Relaxed structures: Pnma BaCu2Se2(100) on Pm-3m BaSnO3(100)

2 cells of BaCu2Se2(100) on 5 of BaSnO3(100), with [010] along [010]; the film is strained by −1.2% and −4.1% in the plane and +3.2% along its normal. The learned potential PET-MAD placed the film on the substrate, for up to three pairs of terminations. DFT then relaxed up to 6 Å on each side of the interface, with the rest of the substrate held and the rest of the film rigid, and the same atoms of each slab alone.

The interface (45 Ba, 40 Cu, 75 O, 40 Se and 25 Sn atoms), relaxed in r2SCAN+rVV10:
225
Lattice="4.1233 0 0 0 20.6164 0 0 0 57.6" pbc="T T F"
O 2.059 2.06 6.825
O 2.059 6.183 6.825
O 2.059 10.307 6.825
O 2.059 14.43 6.825
O 2.059 18.553 6.825
Ba 0.001 -0.001 6.95
Ba 0.001 4.122 6.95
Ba 0.001 8.245 6.95
Ba 0.001 12.369 6.95
Ba 0.001 16.492 6.95
O 2.062 -0.002 8.886
O 0 2.06 8.886
Sn 2.061 2.059 8.864
O 2.062 4.122 8.886
O 0 6.183 8.886
Sn 2.061 6.183 8.864
O 2.062 8.245 8.886
O 0 10.307 8.886
Sn 2.061 10.306 8.864
O 2.062 12.368 8.886
O 0 14.43 8.886
Sn 2.061 14.429 8.864
O 2.062 16.491 8.886
O 0 18.553 8.886
Sn 2.061 18.552 8.864
O 2.061 2.062 10.935
O 2.061 6.185 10.935
O 2.061 10.309 10.935
O 2.061 14.432 10.935
O 2.061 18.555 10.935
Ba 4.121 4.12 10.964
Ba 4.121 8.244 10.964
Ba 4.121 12.367 10.964
Ba 4.121 16.49 10.964
Ba 4.121 20.614 10.964
O 2.062 0 12.998
O 0 2.062 12.998
Sn 2.062 2.062 12.998
O 2.062 4.123 12.998
O 0 6.185 12.998
Sn 2.062 6.185 12.998
O 2.062 8.246 12.998
O 0 10.308 12.998
Sn 2.062 10.308 12.998
O 2.062 12.37 12.998
O 0 14.431 12.998
Sn 2.062 14.431 12.998
O 2.062 16.493 12.998
O 0 18.555 12.998
Sn 2.062 18.555 12.998
Ba 0 0 15.06
O 2.062 2.062 15.06
Ba 0 4.123 15.06
O 2.062 6.185 15.06
Ba 0 8.246 15.06
O 2.062 10.308 15.06
Ba 0 12.37 15.06
O 2.062 14.431 15.06
Ba 0 16.493 15.06
O 2.062 18.555 15.06
O 2.062 0 17.122
O 0 2.062 17.122
Sn 2.062 2.062 17.122
O 2.062 4.123 17.122
O 0 6.185 17.122
Sn 2.062 6.185 17.122
O 2.062 8.246 17.122
O 0 10.308 17.122
Sn 2.062 10.308 17.122
O 2.062 12.37 17.122
O 0 14.431 17.122
Sn 2.062 14.431 17.122
O 2.062 16.493 17.122
O 0 18.555 17.122
Sn 2.062 18.555 17.122
Ba 0 0 19.183
O 2.062 2.062 19.183
Ba 0 4.123 19.183
O 2.062 6.185 19.183
Ba 0 8.246 19.183
O 2.062 10.308 19.183
Ba 0 12.37 19.183
O 2.062 14.431 19.183
Ba 0 16.493 19.183
O 2.062 18.555 19.183
Sn 2.06 2.037 21.204
O 4.122 2.049 21.181
O 2.057 4.134 21.202
Sn 2.056 6.211 21.214
O 4.118 6.212 21.221
O 2.058 8.271 21.179
O 2.062 20.585 21.187
Sn 2.058 10.307 21.266
O 4.12 10.324 21.312
O 2.062 12.363 21.347
O 0.006 14.425 21.301
Sn 2.067 14.43 21.292
O 2.065 16.493 21.33
O 0.001 18.521 21.295
Sn 2.063 18.55 21.264
Ba 4.114 4.095 23.101
O 2.063 1.877 23.21
O 2.047 6.453 23.248
Ba 0 0.054 23.294
Ba 4.111 8.221 23.291
O 2.05 10.168 23.396
Ba 0.005 12.352 23.409
O 2.082 14.44 23.397
Ba 0.01 16.495 23.401
O 2.062 18.623 23.387
O 2.051 4.158 24.599
O 0 2.068 25.114
Sn 2.06 2.273 25.246
Sn 2.036 6.016 25.242
O 4.099 6.135 25.429
O 0.029 14.434 25.355
Sn 2.06 18.728 25.43
Sn 2.043 10.102 25.461
O 2.058 12.218 25.545
Sn 2.09 14.418 25.481
O 2.059 0.167 25.624
O 4.103 10.106 25.644
O 2.066 16.649 25.622
O 4.121 18.723 25.662
O 2.03 8.01 25.847
Ba 4.1 0.754 27.438
Se 2.123 3.478 27.621
Ba 4.119 12.087 27.562
Ba 0.021 16.792 27.637
Ba 4.042 7.469 27.735
Se 2.106 14.395 28.077
Se 1.976 19.198 28.808
Se 1.933 9.737 28.886
Cu 1.694 2.735 29.872
Cu 3.696 4.32 29.89
Cu 3.998 10.008 30.201
Cu 3.523 14.627 30.241
Cu 3.939 19.826 30.159
Se 1.622 5.619 30.299
Se 3.797 1.778 30.688
Se 1.472 15.916 30.736
Cu 1.639 7.947 31.008
Se 3.734 12.332 31.035
Cu 1.672 18.298 31.12
Cu 1.619 13.575 31.536
Se 3.703 8.549 32.177
Se 3.718 18.881 32.349
Ba 1.67 0.588 33.024
Ba 3.676 5.607 33.204
Ba 1.651 10.766 33.166
Ba 3.676 15.915 33.204
Se 1.617 3.431 34.094
Se 1.617 13.739 34.094
Cu 3.677 8.462 34.857
Cu 3.677 18.77 34.857
Cu 3.677 2.657 35.139
Cu 3.677 12.965 35.139
Se 1.614 7.216 35.395
Se 1.614 17.525 35.395
Se 3.675 0.376 35.918
Se 3.675 10.684 35.918
Cu 1.613 4.937 36.176
Cu 1.613 15.245 36.176
Cu 1.615 9.44 36.456
Cu 1.615 19.748 36.456
Se 3.674 4.163 37.217
Se 3.674 14.471 37.217
Ba 1.614 1.985 38.101
Ba 3.676 7.141 38.122
Ba 1.614 12.293 38.101
Ba 3.676 17.449 38.122
Se 1.611 9.318 39.007
Se 1.611 19.626 39.007
Cu 3.673 4.283 39.765
Cu 3.673 14.591 39.765
Cu 3.675 10.094 40.045
Cu 3.675 20.402 40.045
Se 1.613 5.531 40.306
Se 1.613 15.839 40.306
Se 3.678 2.064 40.827
Se 3.678 12.372 40.827
Cu 1.614 7.812 41.085
Cu 1.614 18.12 41.085
Cu 1.615 3.305 41.367
Cu 1.615 13.613 41.367
Se 3.676 8.587 42.128
Se 3.676 18.895 42.128
Ba 1.613 0.454 43.018
Ba 3.676 5.607 43.023
Ba 1.613 10.762 43.018
Ba 3.676 15.915 43.023
Se 1.617 3.431 43.913
Se 1.617 13.739 43.913
Cu 3.677 8.462 44.676
Cu 3.677 18.77 44.676
Cu 3.677 2.657 44.959
Cu 3.677 12.965 44.959
Se 1.614 7.216 45.215
Se 1.614 17.525 45.215
Se 3.675 0.376 45.737
Se 3.675 10.684 45.737
Cu 1.613 4.937 45.996
Cu 1.613 15.245 45.996
Cu 1.614 9.439 46.225
Cu 1.614 19.747 46.225
Se 3.674 4.196 47.007
Se 3.674 14.504 47.007
Ba 1.612 2.05 47.853
Ba 3.674 7.142 47.89
Ba 1.612 12.359 47.853
Ba 3.674 17.45 47.89
Se 1.615 9.431 48.936
Se 1.615 19.739 48.936
Cu 3.673 4.266 49.583
Cu 3.673 14.574 49.583
Cu 3.679 10.294 49.731
Cu 3.679 20.602 49.731
Se 1.613 5.519 50.156
Se 1.613 15.827 50.156
Cu 1.599 7.739 50.419
Cu 1.599 18.047 50.419
Se 3.677 2.069 50.772
Cu 1.616 3.212 50.806
Se 3.677 12.377 50.772
Cu 1.616 13.521 50.806

The strained slab of Pnma BaCu2Se2(100) alone (20 Ba, 40 Cu and 40 Se atoms), relaxed in r2SCAN+rVV10:
100
Lattice="4.1233 0 0 0 20.6164 0 0 0 38.4" pbc="T T F"
Se 3.672 4.087 7.521
Se 3.672 14.395 7.521
Ba 1.611 2.062 8.473
Ba 1.611 12.37 8.473
Ba 3.672 6.935 8.578
Ba 3.672 17.243 8.578
Se 1.611 9.277 9.108
Se 1.611 19.585 9.108
Cu 3.672 4.132 9.989
Cu 3.671 14.44 9.989
Cu 3.672 9.979 10.287
Cu 3.672 20.287 10.287
Se 1.611 5.509 10.674
Se 1.611 15.817 10.674
Se 3.674 1.964 11.154
Se 3.674 12.273 11.154
Cu 1.612 7.926 11.253
Cu 1.612 18.235 11.253
Cu 1.613 3.273 11.663
Cu 1.613 13.581 11.663
Se 3.673 8.53 12.397
Se 3.673 18.839 12.397
Ba 1.612 0.413 13.326
Ba 3.674 5.571 13.306
Ba 1.612 10.721 13.326
Ba 3.674 15.879 13.306
Se 1.615 3.394 14.196
Se 1.615 13.703 14.196
Cu 3.675 8.425 14.959
Cu 3.675 18.733 14.959
Cu 3.675 2.62 15.241
Cu 3.675 12.928 15.241
Se 1.612 7.18 15.497
Se 1.612 17.488 15.497
Se 3.673 0.339 16.02
Se 3.673 10.648 16.02
Cu 1.611 4.9 16.278
Cu 1.611 15.209 16.278
Cu 1.613 9.403 16.558
Cu 1.613 19.711 16.558
Se 3.672 4.126 17.319
Se 3.672 14.434 17.319
Ba 1.612 1.948 18.203
Ba 3.674 7.104 18.224
Ba 1.612 12.257 18.203
Ba 3.674 17.413 18.224
Se 1.609 9.281 19.109
Se 1.609 19.589 19.109
Cu 3.671 4.247 19.867
Cu 3.671 14.555 19.867
Cu 3.673 10.057 20.148
Cu 3.673 20.365 20.148
Se 1.611 5.495 20.408
Se 1.611 15.803 20.408
Se 3.675 2.027 20.928
Se 3.675 12.336 20.928
Cu 1.612 7.776 21.187
Cu 1.612 18.084 21.187
Cu 1.613 3.268 21.469
Cu 1.613 13.576 21.469
Se 3.674 8.55 22.23
Se 3.674 18.858 22.23
Ba 1.611 0.418 23.12
Ba 3.674 5.571 23.125
Ba 1.611 10.726 23.12
Ba 3.674 15.879 23.125
Se 1.615 3.394 24.015
Se 1.615 13.703 24.015
Cu 3.675 8.425 24.778
Cu 3.675 18.733 24.778
Cu 3.675 2.62 25.061
Cu 3.675 12.928 25.061
Se 1.612 7.18 25.317
Se 1.612 17.488 25.317
Se 3.673 0.339 25.84
Se 3.673 10.648 25.84
Cu 1.611 4.9 26.098
Cu 1.611 15.209 26.098
Cu 1.612 9.402 26.327
Cu 1.612 19.71 26.327
Se 3.672 4.16 27.109
Se 3.672 14.468 27.109
Ba 1.61 2.014 27.955
Ba 3.672 7.106 27.992
Ba 1.61 12.322 27.955
Ba 3.672 17.414 27.992
Se 1.613 9.395 29.038
Se 1.613 19.703 29.038
Cu 3.671 4.229 29.685
Cu 3.671 14.538 29.685
Cu 3.677 10.257 29.833
Cu 3.677 20.566 29.833
Se 1.611 5.482 30.258
Se 1.611 15.79 30.258
Cu 1.597 7.702 30.521
Cu 1.597 18.011 30.521
Se 3.675 2.033 30.874
Cu 1.614 3.176 30.908
Se 3.675 12.341 30.874
Cu 1.614 13.484 30.908

The interface (45 Ba, 40 Cu, 75 O, 40 Se and 25 Sn atoms), relaxed in r2SCAN+rVV10:
225
Lattice="4.1233 0 0 0 20.6164 0 0 0 57.6" pbc="T T F"
O 2.059 2.06 6.502
O 2.059 6.183 6.502
O 2.059 10.307 6.502
O 2.059 14.43 6.502
O 2.059 18.553 6.502
Ba 0.001 -0.001 6.626
Ba 0.001 4.122 6.626
Ba 0.001 8.245 6.626
Ba 0.001 12.369 6.626
Ba 0.001 16.492 6.626
Sn 2.061 2.059 8.541
Sn 2.061 6.183 8.541
Sn 2.061 10.306 8.541
Sn 2.061 14.429 8.541
Sn 2.061 18.552 8.541
O 2.062 -0.002 8.562
O 0 2.06 8.562
O 2.062 4.122 8.562
O 0 6.183 8.562
O 2.062 8.245 8.562
O 0 10.307 8.562
O 2.062 12.368 8.562
O 0 14.43 8.562
O 2.062 16.491 8.562
O 0 18.553 8.562
O 2.061 2.062 10.612
Ba 4.121 4.12 10.641
O 2.061 6.185 10.612
Ba 4.121 8.244 10.641
O 2.061 10.309 10.612
Ba 4.121 12.367 10.641
O 2.061 14.432 10.612
Ba 4.121 16.49 10.641
O 2.061 18.555 10.612
Ba 4.121 20.614 10.641
O 2.062 0 12.675
O 0 2.062 12.675
Sn 2.062 2.062 12.675
O 2.062 4.123 12.675
O 0 6.185 12.675
Sn 2.062 6.185 12.675
O 2.062 8.246 12.675
O 0 10.308 12.675
Sn 2.062 10.308 12.675
O 2.062 12.37 12.675
O 0 14.431 12.675
Sn 2.062 14.431 12.675
O 2.062 16.493 12.675
O 0 18.555 12.675
Sn 2.062 18.555 12.675
Ba 0 0 14.736
O 2.062 2.062 14.736
Ba 0 4.123 14.736
O 2.062 6.185 14.736
Ba 0 8.246 14.736
O 2.062 10.308 14.736
Ba 0 12.37 14.736
O 2.062 14.431 14.736
Ba 0 16.493 14.736
O 2.062 18.555 14.736
O 2.062 0 16.798
O 0 2.062 16.798
Sn 2.062 2.062 16.798
O 2.062 4.123 16.798
O 0 6.185 16.798
Sn 2.062 6.185 16.798
O 2.062 8.246 16.798
O 0 10.308 16.798
Sn 2.062 10.308 16.798
O 2.062 12.37 16.798
O 0 14.431 16.798
Sn 2.062 14.431 16.798
O 2.062 16.493 16.798
O 0 18.555 16.798
Sn 2.062 18.555 16.798
Ba 0 0 18.86
O 2.062 2.062 18.86
Ba 0 4.123 18.86
O 2.062 6.185 18.86
Ba 0 8.246 18.86
O 2.062 10.308 18.86
Ba 0 12.37 18.86
O 2.062 14.431 18.86
Ba 0 16.493 18.86
O 2.062 18.555 18.86
Sn 2.062 2.047 20.927
O 0 2.065 20.931
O 0 6.17 20.941
Sn 2.062 6.193 20.923
O 2.062 8.249 20.899
O 0 10.301 20.929
Sn 2.062 10.31 20.923
O 2.062 12.367 20.923
O 0 14.433 20.903
Sn 2.062 14.435 20.901
O 2.062 16.499 20.901
Sn 2.062 18.546 20.914
O 0 18.55 20.929
O 2.062 20.605 20.916
O 2.062 4.121 20.971
O 2.062 14.495 22.935
O 2.062 1.945 22.998
Ba 0 4.085 22.979
O 2.062 6.324 22.995
Ba 0 8.295 22.986
O 2.062 10.232 23.001
Ba 0 12.391 22.97
Ba 0 16.454 22.982
O 2.062 18.573 22.993
Ba 0 20.591 22.994
O 2.062 4.154 24.776
O 2.062 12.441 24.78
O 0 1.852 24.958
Sn 2.062 6.15 25.012
O 0 10.233 25.002
O 0 14.424 25.019
Sn 2.062 14.427 24.978
O 2.062 16.435 24.968
Sn 2.062 18.418 25.019
Sn 2.062 2.111 25.058
Sn 2.062 10.454 25.062
O 0 18.558 25.143
O 0 6.3 25.276
O 2.062 8.24 25.346
O 2.062 20.439 25.379
Ba 4.123 8.479 27.031
Ba 0 20.439 27.084
Se 2.063 2.312 27.635
Se 2.061 11.033 27.793
Cu 0.002 3.13 28.175
Cu 0 12.144 28.184
Cu 4.123 16.615 28.418
Se 2.061 17.854 28.364
Cu 2.061 15.369 29.048
Cu 4.122 5.875 29.189
Se 2.06 7.136 29.175
Se 4.122 14.248 29.33
Cu 2.06 9.555 29.818
Cu 2.06 19.624 29.988
Se 4.121 3.831 30.34
Cu 2.059 5.083 30.519
Se 4.121 20.445 30.815
Se 4.122 10.23 30.971
Ba 2.06 12.557 31.589
Ba 4.121 17.427 31.776
Ba 2.059 2.008 31.946
Ba 4.121 7.301 32.032
Se 2.06 15.394 32.845
Se 2.06 5.066 32.96
Cu 4.122 10.114 33.549
Cu 4.122 20.422 33.549
Cu 4.122 4.308 33.831
Cu 4.122 14.617 33.831
Se 2.059 8.868 34.087
Se 2.059 19.176 34.087
Se 4.12 2.027 34.61
Se 4.12 12.336 34.61
Cu 2.058 6.588 34.869
Cu 2.058 16.897 34.869
Cu 2.06 0.783 35.149
Cu 2.06 11.091 35.149
Se 4.119 5.814 35.909
Se 4.119 16.123 35.909
Ba 2.059 3.637 36.793
Ba 4.121 8.792 36.814
Ba 2.059 13.945 36.793
Ba 4.121 19.101 36.814
Se 2.057 0.661 37.699
Se 2.057 10.969 37.699
Cu 4.118 5.935 38.457
Cu 4.118 16.243 38.457
Cu 4.12 1.437 38.738
Cu 4.12 11.745 38.738
Se 2.058 7.183 38.998
Se 2.058 17.491 38.998
Se 4.122 3.716 39.519
Se 4.122 14.024 39.519
Cu 2.059 9.464 39.778
Cu 2.059 19.772 39.778
Cu 2.06 4.956 40.059
Cu 2.06 15.264 40.059
Se 4.121 10.239 40.821
Se 4.121 20.547 40.821
Ba 2.058 2.106 41.71
Ba 4.121 7.259 41.716
Ba 2.058 12.414 41.71
Ba 4.121 17.567 41.716
Se 2.062 5.082 42.606
Se 2.062 15.391 42.606
Cu 4.122 10.114 43.369
Cu 4.122 20.422 43.369
Cu 4.122 4.308 43.651
Cu 4.122 14.617 43.651
Se 2.059 8.868 43.907
Se 2.059 19.176 43.907
Se 4.12 2.027 44.43
Se 4.12 12.336 44.43
Cu 2.058 6.588 44.688
Cu 2.058 16.897 44.688
Cu 2.06 0.783 44.968
Cu 2.06 11.091 44.968
Se 4.119 5.814 45.729
Se 4.119 16.123 45.729
Ba 2.058 3.621 46.511
Ba 2.058 13.929 46.511
Ba 4.119 8.806 46.662
Ba 4.119 19.114 46.662
Se 2.057 0.705 47.554
Se 2.057 11.014 47.554
Cu 4.117 5.969 48.219
Cu 4.117 16.277 48.219
Cu 4.12 1.218 48.722
Se 2.057 7.2 48.728
Cu 4.12 11.527 48.722
Se 2.057 17.508 48.728
Cu 2.057 4.967 49.445
Cu 2.057 15.275 49.445
Se 4.119 3.707 49.453
Se 4.119 14.015 49.453
Cu 2.06 9.048 50.147
Cu 2.06 19.356 50.147
Se 4.122 10.017 50.804
Se 4.122 20.325 50.804
Ba 2.058 1.941 51.124
Ba 2.058 12.249 51.124

The strained slab of Pnma BaCu2Se2(100) alone (20 Ba, 40 Cu and 40 Se atoms), relaxed in r2SCAN+rVV10:
100
Lattice="4.1233 0 0 0 20.6164 0 0 0 38.4" pbc="T T F"
Ba 4.118 8.945 7.345
Ba 4.118 19.253 7.343
Se 2.057 0.867 7.673
Se 2.056 11.175 7.678
Cu 4.118 1.811 8.316
Cu 4.118 12.12 8.318
Cu 4.119 5.905 9.041
Se 2.057 7.159 9.002
Cu 4.119 16.215 9.04
Se 2.057 17.469 9.001
Se 4.119 3.672 9.736
Cu 2.056 9.63 9.743
Se 4.118 13.982 9.736
Cu 2.056 19.947 9.739
Cu 2.057 4.902 10.227
Cu 2.057 15.212 10.227
Se 4.118 10.131 10.898
Se 4.118 20.439 10.897
Ba 2.057 2.054 11.789
Ba 2.057 12.362 11.787
Ba 4.119 7.229 11.941
Ba 4.119 17.537 11.94
Se 2.058 5.025 12.753
Se 2.058 15.333 12.753
Cu 4.12 10.083 13.481
Cu 4.12 20.391 13.481
Cu 4.12 4.277 13.763
Cu 4.12 14.586 13.763
Se 2.058 8.837 14.019
Se 2.058 19.145 14.019
Se 4.119 1.997 14.542
Se 4.119 12.305 14.542
Cu 2.057 6.558 14.8
Cu 2.057 16.866 14.8
Cu 2.058 0.752 15.08
Cu 2.058 11.06 15.08
Se 4.118 5.783 15.841
Se 4.118 16.092 15.841
Ba 2.058 3.606 16.724
Ba 4.12 8.761 16.745
Ba 2.058 13.914 16.724
Ba 4.12 19.07 16.745
Se 2.055 0.63 17.631
Se 2.055 10.938 17.631
Cu 4.117 5.904 18.388
Cu 4.117 16.212 18.388
Cu 4.119 1.406 18.669
Cu 4.119 11.714 18.669
Se 2.057 7.152 18.93
Se 2.057 17.46 18.93
Se 4.121 3.685 19.45
Se 4.121 13.993 19.45
Cu 2.057 9.433 19.709
Cu 2.057 19.741 19.709
Cu 2.059 4.925 19.991
Cu 2.059 15.233 19.991
Se 4.12 10.208 20.752
Se 4.12 20.516 20.752
Ba 2.057 2.075 21.642
Ba 4.119 7.228 21.647
Ba 2.057 12.383 21.642
Ba 4.119 17.536 21.647
Se 2.061 5.052 22.537
Se 2.061 15.36 22.537
Cu 4.12 10.083 23.3
Cu 4.12 20.391 23.3
Cu 4.12 4.277 23.582
Cu 4.12 14.586 23.582
Se 2.058 8.837 23.838
Se 2.058 19.145 23.838
Se 4.119 1.997 24.361
Se 4.119 12.305 24.361
Cu 2.057 6.558 24.619
Cu 2.057 16.866 24.619
Cu 2.058 0.752 24.899
Cu 2.058 11.06 24.899
Se 4.118 5.783 25.66
Se 4.118 16.092 25.66
Ba 2.056 3.59 26.442
Ba 2.056 13.898 26.442
Ba 4.118 8.775 26.593
Ba 4.118 19.083 26.593
Se 2.056 0.674 27.486
Se 2.056 10.983 27.486
Cu 4.116 5.938 28.151
Cu 4.116 16.246 28.151
Cu 4.119 1.188 28.653
Se 2.056 7.169 28.659
Cu 4.119 11.496 28.653
Se 2.056 17.477 28.659
Se 4.118 3.676 29.384
Cu 2.056 4.936 29.376
Se 4.118 13.984 29.384
Cu 2.056 15.244 29.376
Cu 2.058 9.017 30.078
Cu 2.058 19.325 30.078
Se 4.12 9.986 30.735
Se 4.12 20.294 30.735
Ba 2.056 1.911 31.055
Ba 2.056 12.219 31.055

The interface (45 Ba, 40 Cu, 75 O, 40 Se and 25 Sn atoms), relaxed in r2SCAN+rVV10:
225
Lattice="4.1233 0 0 0 20.6164 0 0 0 57.6" pbc="T T F"
O 2.059 2.06 6.744
O 2.059 6.183 6.744
O 2.059 10.307 6.744
O 2.059 14.43 6.744
O 2.059 18.553 6.744
Ba 0.001 -0.001 6.868
Ba 0.001 4.122 6.868
Ba 0.001 8.245 6.868
Ba 0.001 12.369 6.868
Ba 0.001 16.492 6.868
O 2.062 -0.002 8.805
O 0 2.06 8.805
Sn 2.061 2.059 8.783
O 2.062 4.122 8.805
O 0 6.183 8.805
Sn 2.061 6.183 8.783
O 2.062 8.245 8.805
O 0 10.307 8.805
Sn 2.061 10.306 8.783
O 2.062 12.368 8.805
O 0 14.43 8.805
Sn 2.061 14.429 8.783
O 2.062 16.491 8.805
O 0 18.553 8.805
Sn 2.061 18.552 8.783
O 2.061 2.062 10.854
Ba 4.121 4.12 10.883
O 2.061 6.185 10.854
Ba 4.121 8.244 10.883
O 2.061 10.309 10.854
Ba 4.121 12.367 10.883
O 2.061 14.432 10.854
Ba 4.121 16.49 10.883
O 2.061 18.555 10.854
Ba 4.121 20.614 10.883
O 2.062 0 12.917
O 0 2.062 12.917
Sn 2.062 2.062 12.917
O 2.062 4.123 12.917
O 0 6.185 12.917
Sn 2.062 6.185 12.917
O 2.062 8.246 12.917
O 0 10.308 12.917
Sn 2.062 10.308 12.917
O 2.062 12.37 12.917
O 0 14.431 12.917
Sn 2.062 14.431 12.917
O 2.062 16.493 12.917
O 0 18.555 12.917
Sn 2.062 18.555 12.917
Ba 0 0 14.979
O 2.062 2.062 14.979
Ba 0 4.123 14.979
O 2.062 6.185 14.979
Ba 0 8.246 14.979
O 2.062 10.308 14.979
Ba 0 12.37 14.979
O 2.062 14.431 14.979
Ba 0 16.493 14.979
O 2.062 18.555 14.979
O 2.062 0 17.04
O 0 2.062 17.04
Sn 2.062 2.062 17.04
O 2.062 4.123 17.04
O 0 6.185 17.04
Sn 2.062 6.185 17.04
O 2.062 8.246 17.04
O 0 10.308 17.04
Sn 2.062 10.308 17.04
O 2.062 12.37 17.04
O 0 14.431 17.04
Sn 2.062 14.431 17.04
O 2.062 16.493 17.04
O 0 18.555 17.04
Sn 2.062 18.555 17.04
Ba 0 0 19.102
O 2.062 2.062 19.102
Ba 0 4.123 19.102
O 2.062 6.185 19.102
Ba 0 8.246 19.102
O 2.062 10.308 19.102
Ba 0 12.37 19.102
O 2.062 14.431 19.102
Ba 0 16.493 19.102
O 2.062 18.555 19.102
O 2.062 0.008 21.096
O 2.062 12.361 21.147
O 0 18.562 21.129
Sn 2.062 18.553 21.144
O 0 2.078 21.182
Sn 2.062 2.054 21.164
O 2.062 4.111 21.178
O 0 6.172 21.159
Sn 2.062 6.192 21.153
O 2.062 8.256 21.165
O 0 10.296 21.191
Sn 2.062 10.316 21.174
O 0 14.426 21.156
Sn 2.062 14.416 21.169
O 2.062 16.488 21.187
Ba 0 20.597 23.145
Ba 0 4.126 23.185
O 2.062 6.216 23.197
Ba 0 8.231 23.247
O 2.062 14.312 23.231
Ba 0 16.486 23.209
O 2.062 18.725 23.178
O 2.062 1.889 23.265
O 2.062 10.371 23.263
Ba 0 12.399 23.297
O 2.062 4.087 24.925
O 2.062 16.537 24.998
O 0 18.648 25.052
Sn 2.062 6.136 25.245
O 2.062 8.206 25.166
O 0 14.489 25.176
Sn 2.062 18.537 25.217
Sn 2.062 2.102 25.318
O 0 6.162 25.322
Sn 2.062 10.231 25.292
O 0 10.332 25.299
Sn 2.061 14.487 25.29
O 0 1.816 25.536
O 2.061 12.352 25.53
O 2.062 20.579 25.737
Cu 4.123 0.044 26.569
Cu 4.122 10.544 27.29
Cu 4.122 16.414 27.416
Cu 4.123 6.262 27.451
Cu 2.061 12.192 27.528
Se 2.061 4.977 27.869
Se 2.061 15.173 27.886
Cu 2.061 17.682 27.972
Se 4.122 18.863 28.169
Se 4.122 8.435 28.422
Cu 2.06 2.667 28.495
Cu 2.06 7.207 28.87
Se 4.122 12.203 28.93
Se 4.122 1.87 29.372
Ba 2.06 10.126 30.356
Ba 4.122 15.073 30.404
Ba 2.06 20.261 30.358
Ba 4.122 4.873 30.489
Se 2.06 17.283 31.308
Se 2.06 7.102 31.377
Cu 4.121 1.932 31.929
Cu 4.121 12.295 32.334
Cu 4.122 18.062 32.308
Cu 4.122 7.767 32.376
Se 2.059 3.208 32.585
Se 2.059 13.516 32.585
Se 0 10.049 33.105
Se 0 20.358 33.105
Cu 2.06 5.489 33.364
Cu 2.06 15.797 33.364
Cu 2.061 0.982 33.645
Cu 2.061 11.29 33.645
Se 4.122 6.264 34.407
Se 4.122 16.572 34.407
Ba 4.122 3.284 35.302
Ba 2.059 8.439 35.297
Ba 4.122 13.592 35.302
Ba 2.059 18.748 35.297
Se 2.063 1.108 36.192
Se 2.063 11.416 36.192
Cu 4.123 6.139 36.955
Cu 4.123 16.447 36.955
Cu 4.123 0.334 37.237
Cu 4.123 10.642 37.237
Se 2.06 4.894 37.493
Se 2.06 15.202 37.493
Se 4.121 8.361 38.016
Se 4.121 18.669 38.016
Cu 2.059 2.614 38.274
Cu 2.059 12.922 38.274
Cu 2.061 7.117 38.554
Cu 2.061 17.425 38.554
Se 4.12 1.84 39.315
Se 4.12 12.148 39.315
Ba 4.122 4.818 40.22
Ba 2.06 9.97 40.199
Ba 4.122 15.126 40.22
Ba 2.06 20.279 40.199
Se 2.057 6.995 41.105
Se 2.057 17.303 41.105
Cu 4.119 1.96 41.862
Cu 4.119 12.268 41.862
Cu 4.121 7.771 42.143
Cu 4.121 18.079 42.143
Se 2.059 3.208 42.404
Se 2.059 13.516 42.404
Se 0 10.049 42.924
Se 0 20.358 42.924
Cu 2.06 5.489 43.183
Cu 2.06 15.797 43.183
Cu 2.061 0.982 43.465
Cu 2.061 11.29 43.465
Se 4.122 6.264 44.226
Se 4.122 16.572 44.226
Ba 4.122 3.284 45.121
Ba 2.059 8.439 45.116
Ba 4.122 13.592 45.121
Ba 2.059 18.748 45.116
Se 2.062 1.101 46.025
Se 2.062 11.41 46.025
Cu 0.001 6.128 46.719
Cu 0.001 16.436 46.719
Cu 0 0.44 47.129
Cu 0 10.748 47.129
Se 2.062 4.858 47.295
Se 2.062 15.166 47.295
Se 4.117 8.36 47.748
Se 4.117 18.669 47.748
Cu 2.056 2.554 48.114
Cu 2.056 12.862 48.114
Cu 2.05 7.029 48.471
Cu 2.05 17.338 48.471
Se 4.118 1.841 49.28
Se 4.118 12.149 49.28
Ba 2.057 9.824 49.849
Ba 2.057 20.132 49.849
Ba 4.117 4.944 49.97
Ba 4.117 15.252 49.97
Se 2.055 6.972 50.934
Se 2.055 17.281 50.934
